Relaxed surfaces of Sc2RhSi2 (C2/m)

Miller indices refer to the conventional cell with roughly a = 9.9 Å, b = 4.0 Å, c = 9.5 Å, beta = 118.3°. A slab's termination, or an adsorbate's site, needn't be the most stable one. Unless it was free, the lattice is the bulk crystal's, which may come from another functional.

A (20-1) slab (6 Rh, 12 Sc and 12 Si atoms), relaxed in r2SCAN:
30
Lattice="4.0328 0 0 2.0164 8.391 0 0 0 28.2539" pbc="T T F"
Sc 2.016 1.684 7.521
Si 2.016 8.143 7.522
Sc 2.016 5.364 7.958
Si 4.033 3.407 8.381
Rh 4.033 7.506 8.63
Rh 4.033 1.193 9.473
Si 4.033 5.317 9.926
Sc 2.016 3.372 10.425
Si 2.016 0.617 10.558
Sc 2.016 6.978 10.78
Sc 4.033 1.415 12.472
Si 4.033 7.73 12.637
Sc 4.033 5.006 12.84
Si 2.016 3.079 13.344
Rh 2.016 7.171 13.745
Rh 2.016 0.901 14.509
Si 2.016 4.993 14.91
Sc 4.033 3.066 15.414
Si 4.033 0.342 15.617
Sc 4.033 6.657 15.782
Sc 2.016 1.094 17.474
Si 2.016 7.454 17.696
Sc 2.016 4.7 17.829
Si 4.033 2.755 18.328
Rh 4.033 6.879 18.781
Rh 4.033 0.566 19.624
Si 4.033 4.665 19.873
Sc 2.016 2.708 20.295
Sc 2.016 6.388 20.733
Si 4.033 8.32 20.732
